Relaxed structures: Pbam Y4C5(110) on Im-3m W(100)

2 cells of Y4C5(110) on 10 of W(100), with [001] along [02-1]; the film is strained by +3.7% and −3.5% in the plane and −0.2% along its normal. The learned potential PET-MAD placed the film on the substrate, for up to three pairs of terminations. DFT then relaxed up to 6 Å on each side of the interface, with the rest of the substrate held and the rest of the film rigid, and the same atoms of each slab alone.

The interface (40 C, 80 W and 32 Y atoms), relaxed in r2SCAN+rVV10:
152
Lattice="3.1589 6.3177 0 -12.6354 6.3177 0 0 0 35.84" pbc="T T F"
W -1.573 1.579 6.518
W -7.891 4.738 6.518
W -4.732 4.738 6.518
W -1.573 4.738 6.518
W 1.586 4.738 6.518
W -11.05 7.897 6.518
W -7.891 7.897 6.518
W -4.732 7.897 6.518
W -1.573 7.897 6.518
W -7.891 11.056 6.518
W -6.315 3.159 7.913
W -3.156 3.159 7.913
W 0.002 3.159 7.913
W -12.633 6.318 7.913
W -9.474 6.318 7.913
W -6.315 6.318 7.913
W -3.156 6.318 7.913
W 0.002 6.318 7.913
W -9.474 9.477 7.913
W -6.315 9.477 7.913
W -1.579 1.58 9.563
W -7.897 4.738 9.563
W -4.738 4.738 9.563
W -1.579 4.738 9.563
W 1.58 4.738 9.563
W -11.056 7.897 9.563
W -7.897 7.897 9.563
W -4.738 7.897 9.563
W -1.579 7.897 9.563
W -7.897 11.056 9.563
W 0 0 11.107
W -6.318 3.159 11.107
W -3.159 3.159 11.107
W 0 3.159 11.107
W -9.476 6.318 11.107
W -6.318 6.318 11.107
W -3.159 6.318 11.107
W 0 6.318 11.107
W -9.476 9.477 11.107
W -6.318 9.477 11.107
W -1.565 1.578 12.707
W -7.906 4.738 12.703
W -4.744 4.738 12.692
W -1.572 4.736 12.692
W 1.589 4.735 12.715
W -11.054 7.896 12.726
W -7.905 7.895 12.716
W -4.747 7.895 12.69
W -1.572 7.894 12.68
W -7.895 11.053 12.718
W -3.148 3.145 14.248
W -6.339 6.31 14.248
W -3.16 6.327 14.223
W -6.319 9.476 14.237
W -3.162 9.472 14.237
W 0.006 0.011 14.278
W -0.005 3.174 14.289
W -9.48 6.324 14.321
W 0.032 6.317 14.259
W -9.472 9.469 14.286
W -4.736 4.737 15.814
W -1.628 4.781 15.827
W -4.752 7.898 15.808
W -1.547 7.868 15.806
W -1.576 1.582 15.897
W -7.902 4.717 15.912
W 1.602 4.746 15.919
W -7.885 7.87 15.932
W -7.882 11.037 15.885
W -11.069 7.922 15.955
W -6.288 9.48 17.25
W -12.569 6.356 17.333
W -3.043 9.373 17.344
W -3.257 3.073 17.44
W -0.267 3.45 17.386
W -6.181 6.304 17.387
W 0.073 6.252 17.384
W -3.23 6.361 17.378
W -9.406 9.415 17.464
W -9.648 6.275 17.598
C -4.668 3.126 18.903
C -4.83 6.404 18.894
C -5.951 3.388 19.345
C -10.61 5.984 19.396
C -3.57 6.075 19.378
C -9.448 9.189 19.447
Y 0.84 1.927 19.615
Y -8.12 4.504 19.62
Y 2.046 5.061 19.624
Y -7.122 7.794 19.71
Y -1.443 4.984 20.128
Y -2.772 1.745 20.24
C -11.382 6.004 20.526
C -9.784 9.188 20.77
Y -5.02 4.862 20.918
Y -3.507 7.997 20.851
C -0.816 2.695 21.438
C -7.269 5.957 21.447
C -5.704 9.108 21.356
C 0.734 5.855 21.495
Y -9.446 6.983 21.922
Y -7.849 10.217 21.891
C -4.403 2.499 21.962
C -2.846 5.71 22.095
Y -0.473 0.55 22.508
Y 1.079 3.711 22.554
C -5.343 2.975 22.779
C -3.813 6.224 22.836
Y -7.704 4.179 23.042
Y -6.148 7.376 23.043
Y -2.418 3.492 23.097
Y -0.84 6.676 23.109
C -9.866 5.252 23.567
C -8.303 8.437 23.561
C -10.995 5.81 24.02
C -9.419 8.982 24.031
C -1.931 1.285 24.643
C -0.352 4.444 24.643
C -3.094 1.869 24.962
C -1.515 5.027 24.962
Y -8.914 6.753 25.416
Y -7.335 9.912 25.416
Y -5.238 2.935 25.46
Y -3.659 6.094 25.46
C -7.636 4.143 25.76
C -6.056 7.302 25.76
Y -12.383 6.514 25.998
Y -10.804 9.673 25.998
Y -1.909 3.249 26.62
C -8.564 4.607 26.599
Y -0.33 6.408 26.62
C -6.984 7.766 26.599
C -4.142 4.362 27.18
C -2.563 7.52 27.18
C -10.49 7.541 27.267
C -8.911 10.699 27.267
Y -6.351 5.472 27.643
Y -4.771 8.63 27.643
C -1.297 0.977 27.729
C 0.282 4.135 27.729
Y -10.039 5.341 28.346
Y -8.46 8.5 28.346
C -2.341 1.487 28.392
C -0.761 4.645 28.392
Y -4.572 2.602 28.736
Y -2.993 5.761 28.736
Y 0.531 2.036 28.863
Y 2.11 5.194 28.863
C -7.919 4.286 29.323
C -6.34 7.445 29.323
C -6.786 3.719 29.365
C -5.206 6.878 29.365

The strained slab of Pbam Y4C5(110) alone (40 C and 32 Y atoms), relaxed in r2SCAN+rVV10:
72
Lattice="3.1589 6.3177 0 -12.6354 6.3177 0 0 0 24" pbc="T T F"
C -5.007 2.821 6.904
C -6.139 3.387 6.862
C -3.428 5.98 6.904
C -4.56 6.546 6.862
Y 0.724 1.93 7.432
Y 2.303 5.089 7.432
Y -8.322 4.478 7.537
Y -6.743 7.637 7.537
Y -2.898 1.766 7.944
Y -1.319 4.925 7.944
C -10.541 5.588 7.87
C -8.961 8.747 7.87
C -11.593 6.114 8.488
C -10.014 9.273 8.488
Y -4.992 4.788 8.633
Y -3.413 7.946 8.633
C -0.843 2.712 8.999
C 0.736 5.871 8.999
C -7.16 5.872 9.084
C -5.58 9.03 9.084
Y -9.407 6.996 9.638
Y -7.828 10.155 9.638
C -4.354 2.494 9.693
C -2.775 5.653 9.693
Y -0.528 0.581 10.268
Y 1.051 3.74 10.268
C -5.301 2.968 10.515
C -3.722 6.127 10.515
Y -2.436 3.509 10.828
Y -7.667 4.152 10.812
Y -0.857 6.668 10.828
Y -6.088 7.31 10.812
C -9.822 5.229 11.303
C -8.243 8.388 11.303
C -10.982 5.809 11.604
C -9.403 8.968 11.604
C -1.912 1.272 12.358
C -0.332 4.431 12.358
C -3.075 1.855 12.676
C -1.495 5.014 12.676
Y -8.895 6.739 13.131
Y -7.315 9.898 13.131
Y -5.219 2.922 13.175
Y -3.639 6.081 13.175
C -7.616 4.13 13.474
C -6.037 7.288 13.474
Y -12.364 6.501 13.713
Y -10.784 9.66 13.713
Y -1.89 3.235 14.335
C -8.544 4.593 14.314
Y -0.311 6.394 14.335
C -6.965 7.752 14.314
C -4.123 4.348 14.895
C -2.543 7.507 14.895
C -10.471 7.527 14.981
C -8.891 10.686 14.981
C -1.278 0.963 15.444
C 0.302 4.122 15.444
Y -6.331 5.458 15.358
Y -4.752 8.617 15.358
C -2.321 1.473 16.107
C -0.742 4.632 16.107
Y -10.02 5.327 16.061
Y -8.441 8.486 16.061
Y -4.553 2.589 16.451
Y -2.973 5.747 16.451
Y 0.55 2.022 16.578
Y 2.129 5.181 16.578
C -7.9 4.273 17.038
C -6.321 7.432 17.038
C -6.767 3.706 17.08
C -5.187 6.864 17.08
